Relaxed structures: R-3m SrCN2(11-20) on I41/a CaWO4(112)

3 cells of SrCN2(11-20) on 2 of CaWO4(112), with [1-100] along [11-1]; the film is strained by −1.7% and −2.3% in the plane and +1.2% along its normal. The learned potential PET-MAD placed the film on the substrate, for up to three pairs of terminations. DFT then relaxed up to 6 Å on each side of the interface, with the rest of the substrate held and the rest of the film rigid, and the same atoms of each slab alone.

The interface (30 C, 24 Ca, 60 N, 96 O, 30 Sr and 24 W atoms), relaxed in r2SCAN+rVV10:
264
Lattice="6.732 0 0 0 14.7692 0 0 0 51.2" pbc="T T F"
O 0.196 5.688 6.606
O 0.196 13.072 6.606
O 3.907 5.942 7.529
O 3.907 13.327 7.529
O 1.712 0.399 7.738
O 1.712 7.784 7.738
O 4.315 1.527 7.915
O 4.315 8.911 7.915
W 3.347 0.044 8.31
W 0.002 5.483 8.293
W 3.347 7.429 8.31
W 0.002 12.868 8.293
Ca 3.489 3.776 8.438
Ca 3.489 11.16 8.438
Ca 6.627 1.698 8.479
O 5.79 3.942 8.485
Ca 6.627 9.083 8.479
O 5.79 11.327 8.485
O 1.61 5.08 9.002
O 1.61 12.464 9.002
O 6.029 6.965 9.098
O 6.029 14.35 9.098
O 2.004 2.258 9.672
O 2.004 9.643 9.672
O 3.331 7.13 10.098
O 3.331 14.515 10.098
O 5.972 2.203 10.652
O 3.791 4.058 10.741
O 5.972 9.587 10.652
O 3.791 11.443 10.741
O 6.373 5.136 11.175
O 6.373 12.521 11.175
W 2.013 1.849 11.415
Ca 2.003 5.554 11.398
Ca 5.35 7.351 11.415
W 2.013 9.234 11.415
Ca 2.003 12.939 11.398
Ca 5.35 14.735 11.415
W 5.383 3.684 11.46
W 5.383 11.068 11.46
O 1.012 0.387 11.66
O 1.012 7.772 11.66
O 3.624 1.552 12.131
O 3.624 8.936 12.131
O 1.362 3.298 12.235
O 1.362 10.683 12.235
O 4.035 5.851 12.772
O 4.035 13.235 12.772
O 5.352 3.38 13.215
O 5.352 10.765 13.215
O 1.303 5.915 13.74
O 1.303 13.3 13.74
O 5.765 0.312 13.845
O 5.765 7.697 13.845
O 1.646 1.469 14.262
O 1.646 8.854 14.262
W 0.657 0 14.537
Ca 4.023 1.846 14.537
Ca 0.657 3.692 14.537
W 4.023 5.538 14.537
W 0.657 7.385 14.537
Ca 4.023 9.231 14.537
Ca 0.657 11.077 14.537
W 4.023 12.923 14.537
O 3.034 4.069 14.812
O 3.034 11.454 14.812
O 5.646 5.226 15.229
O 5.646 12.611 15.229
O 3.376 7.008 15.335
O 3.376 14.392 15.335
O 6.06 2.158 15.86
O 6.06 9.543 15.86
O 0.645 7.072 16.302
O 0.645 14.457 16.302
O 3.328 2.223 16.827
O 3.328 9.608 16.827
O 1.058 4.004 16.932
O 1.058 11.389 16.932
O 3.671 5.162 17.349
O 3.671 12.546 17.349
Ca 2.682 0 17.625
W 6.048 1.846 17.625
W 2.682 3.692 17.625
Ca 6.048 5.538 17.625
Ca 2.682 7.385 17.625
W 6.048 9.231 17.625
W 2.682 11.077 17.625
Ca 6.048 12.923 17.625
O 5.059 0.377 17.9
O 5.059 7.761 17.9
O 0.939 1.534 18.317
O 0.939 8.919 18.317
O 5.401 3.315 18.422
O 5.401 10.7 18.422
O 1.353 5.851 18.947
O 1.353 13.235 18.947
O 2.67 3.38 19.39
O 2.67 10.765 19.39
O 5.354 5.931 19.943
O 5.351 13.303 19.935
O 3.095 0.283 20.047
O 3.061 7.655 19.987
O 5.682 8.832 20.438
O 5.72 1.458 20.454
W 4.72 -0.001 20.745
Ca 1.36 1.851 20.72
Ca 4.751 3.691 20.731
W 1.368 5.53 20.705
W 4.671 7.387 20.715
Ca 1.317 9.229 20.694
Ca 4.694 11.095 20.728
W 1.333 12.914 20.71
O 0.378 4.078 21.003
O 0.333 11.459 21.01
O 2.979 5.198 21.414
O 0.731 6.972 21.549
O 2.923 12.571 21.451
O 0.711 14.378 21.522
O 3.359 9.483 21.913
O 3.434 2.172 21.965
O 4.637 7.085 22.493
O 4.724 14.438 22.504
O 0.621 9.543 22.976
O 0.707 2.26 23.086
O 5.189 4.05 23.217
O 5.071 11.477 23.208
W 3.396 1.77 23.718
O 0.99 5.199 23.732
W 3.426 9.126 23.679
O 0.86 12.517 23.678
Ca 0.109 0.123 23.783
Ca 3.336 5.496 23.784
Ca 6.718 7.373 23.79
W 6.677 10.975 23.843
O 2.453 0.281 23.947
Ca 3.204 12.802 23.907
W 0.043 3.694 23.969
O 2.432 7.723 24.256
O 5.073 8.998 24.308
O 4.973 1.516 24.495
O 2.67 10.485 24.512
O 2.771 3.206 24.598
N 4.769 5.776 25.608
O 6.704 10.757 25.6
O 6.648 3.433 25.715
N 0.674 0.083 26.103
C 5.619 6.531 26.07
N 3.733 12.626 26.262
N 6.503 7.311 26.435
C 1.481 0.831 26.646
Sr 4.255 3.298 26.636
Sr 1.756 8.898 26.661
C 3.736 11.48 26.76
Sr 6.188 12.905 26.901
N 2.317 1.525 27.231
N 3.786 10.386 27.284
Sr 0.921 3.454 28.411
N 3.106 4.841 28.392
C 3.003 6.069 28.396
N 2.906 7.295 28.418
Sr 5.163 8.602 28.499
Sr 2.905 13.854 28.51
C 5.374 1.082 28.646
N 5.34 14.629 28.612
N 5.394 2.311 28.691
N 0.667 9.811 28.755
C 0.817 11.026 28.789
N 0.937 12.246 28.793
N 6.526 4.847 30.38
C 6.405 6.07 30.446
N 4.064 12.294 30.415
Sr 4.201 3.705 30.537
N 6.281 7.291 30.517
C 4.071 11.066 30.501
C 1.894 1.257 30.618
N 1.956 2.481 30.556
Sr 1.881 8.489 30.57
N 4.09 9.838 30.599
N 1.831 0.033 30.672
Sr 6.361 13.459 30.651
C 5.264 1.173 32.55
C 3.02 6.096 32.55
C 0.776 11.019 32.55
N 5.317 2.398 32.551
Sr 0.775 3.635 32.552
N 2.966 4.871 32.552
N 3.073 7.321 32.551
Sr 5.263 8.558 32.552
N 0.722 9.794 32.552
N 0.829 12.245 32.551
Sr 3.019 13.481 32.552
N 5.21 14.717 32.552
C 1.898 1.173 34.549
C 6.386 6.096 34.549
C 4.142 11.019 34.549
N 1.95 2.398 34.55
Sr 4.141 3.635 34.551
N 6.332 4.871 34.551
N 6.439 7.321 34.55
Sr 1.897 8.558 34.551
N 4.088 9.794 34.551
N 4.195 12.245 34.55
Sr 6.385 13.481 34.551
N 1.844 14.717 34.551
C 5.264 1.173 36.548
N 5.317 2.398 36.55
C 3.02 6.096 36.548
N 3.073 7.321 36.55
C 0.776 11.019 36.548
N 0.829 12.245 36.55
Sr 0.775 3.635 36.551
N 2.966 4.871 36.55
Sr 5.263 8.558 36.551
N 0.722 9.794 36.55
Sr 3.019 13.481 36.551
N 5.21 14.717 36.55
C 1.898 1.173 38.547
N 1.95 2.398 38.549
Sr 4.141 3.635 38.55
N 6.332 4.871 38.55
C 6.386 6.096 38.547
N 6.439 7.321 38.549
Sr 1.897 8.558 38.55
N 4.088 9.794 38.55
C 4.142 11.019 38.547
N 4.195 12.245 38.549
Sr 6.385 13.481 38.55
N 1.844 14.717 38.55
Sr 0.775 3.63 40.526
Sr 5.263 8.553 40.526
Sr 3.019 13.476 40.526
C 5.264 1.166 40.59
N 5.24 2.393 40.58
N 3.045 4.862 40.594
C 3.02 6.089 40.59
N 2.996 7.316 40.58
N 0.801 9.785 40.594
C 0.776 11.012 40.59
N 0.752 12.239 40.58
N 5.289 14.708 40.594
C 1.892 1.162 42.548
N 1.863 2.385 42.547
C 6.38 6.085 42.548
N 6.351 7.309 42.547
C 4.136 11.008 42.548
N 4.107 12.232 42.547
N 6.413 4.861 42.559
N 4.169 9.784 42.559
N 1.925 14.708 42.559
Sr 4.142 3.615 42.663
Sr 1.898 8.539 42.663
Sr 6.386 13.462 42.663
Sr 0.773 3.621 44.435
Sr 5.261 8.544 44.435
Sr 3.017 13.467 44.435
N 5.428 2.354 44.517
N 2.873 4.845 44.55
N 3.184 7.277 44.517
N 0.629 9.768 44.55
N 0.94 12.2 44.517
N 5.117 14.691 44.55
C 5.273 1.138 44.55
C 3.029 6.061 44.55
C 0.785 10.984 44.55

The strained slab of R-3m SrCN2(11-20) alone (30 C, 60 N and 30 Sr atoms), relaxed in r2SCAN+rVV10:
120
Lattice="6.732 0 0 0 14.7692 0 0 0 32" pbc="T T F"
N 6.607 1.273 6.79
C 1.032 1.352 7.209
C 3.913 11.174 7.346
N 4.003 12.403 7.264
Sr 6.133 13.596 7.272
Sr 4.451 2.889 7.385
N 6.171 4.67 7.387
C 6.331 5.886 7.416
Sr 1.869 8.407 7.417
N 3.824 9.952 7.432
N 6.507 7.107 7.453
N 2.173 1.441 7.696
N 3.168 4.668 8.957
N 0.717 12.294 9.009
C 3.09 5.885 9.091
Sr 5.213 8.543 9.146
C 0.756 11.067 9.095
Sr 0.878 3.493 9.179
N 3.008 7.11 9.24
N 0.776 9.842 9.194
Sr 2.882 13.729 9.182
N 5.246 14.619 9.346
C 5.326 1.062 9.523
N 5.39 2.272 9.651
N 3.948 12.256 11.121
N 6.538 4.884 11.166
C 6.434 6.108 11.186
N 6.325 7.333 11.214
Sr 1.879 8.517 11.23
N 4.116 9.803 11.219
C 4.027 11.029 11.165
C 1.869 1.184 11.297
N 1.99 2.404 11.3
Sr 4.181 3.754 11.265
Sr 6.322 13.339 11.262
N 1.75 14.728 11.289
C 5.243 1.163 13.234
N 5.295 2.388 13.236
Sr 0.754 3.625 13.237
N 2.945 4.861 13.237
C 2.999 6.086 13.234
N 3.052 7.311 13.236
Sr 5.242 8.548 13.237
N 0.701 9.784 13.237
C 0.755 11.009 13.234
N 0.808 12.234 13.236
Sr 2.998 13.471 13.237
N 5.189 14.707 13.237
C 1.877 1.163 15.233
N 1.929 2.388 15.235
Sr 4.12 3.625 15.236
N 6.311 4.861 15.236
C 6.365 6.086 15.233
N 6.418 7.311 15.235
Sr 1.876 8.548 15.236
N 4.066 9.784 15.236
C 4.121 11.009 15.233
N 4.173 12.234 15.235
Sr 6.364 13.471 15.236
N 1.823 14.707 15.236
C 5.243 1.163 17.233
N 5.295 2.388 17.234
Sr 0.754 3.625 17.235
N 2.945 4.861 17.235
C 2.999 6.086 17.233
N 3.052 7.311 17.234
Sr 5.242 8.548 17.235
N 0.701 9.784 17.235
C 0.755 11.009 17.233
N 0.808 12.234 17.234
Sr 2.998 13.471 17.235
N 5.189 14.707 17.235
C 1.877 1.163 19.232
N 1.929 2.388 19.233
Sr 4.12 3.625 19.234
N 6.311 4.861 19.234
C 6.365 6.086 19.232
N 6.418 7.311 19.233
Sr 1.876 8.548 19.234
N 4.066 9.784 19.234
C 4.121 11.009 19.232
N 4.173 12.234 19.233
Sr 6.364 13.471 19.234
N 1.823 14.707 19.234
Sr 0.754 3.62 21.21
Sr 5.242 8.543 21.21
Sr 2.998 13.466 21.21
C 5.243 1.156 21.274
N 5.219 2.383 21.264
N 3.024 4.852 21.278
C 2.999 6.079 21.274
N 2.975 7.306 21.264
N 0.78 9.775 21.278
C 0.755 11.002 21.274
N 0.731 12.229 21.264
N 5.268 14.698 21.278
C 1.871 1.152 23.233
N 1.842 2.375 23.232
N 6.392 4.851 23.244
C 6.359 6.075 23.233
N 6.33 7.298 23.232
N 4.148 9.774 23.244
C 4.115 10.998 23.233
N 4.086 12.221 23.232
N 1.904 14.697 23.244
Sr 4.121 3.605 23.347
Sr 1.877 8.528 23.347
Sr 6.365 13.451 23.347
Sr 0.752 3.61 25.119
Sr 5.24 8.533 25.119
Sr 2.996 13.456 25.119
C 5.252 1.128 25.235
N 5.407 2.344 25.201
N 2.852 4.834 25.234
C 3.008 6.051 25.235
N 3.163 7.267 25.201
N 0.608 9.757 25.234
C 0.764 10.974 25.235
N 0.919 12.19 25.201
N 5.096 14.68 25.234
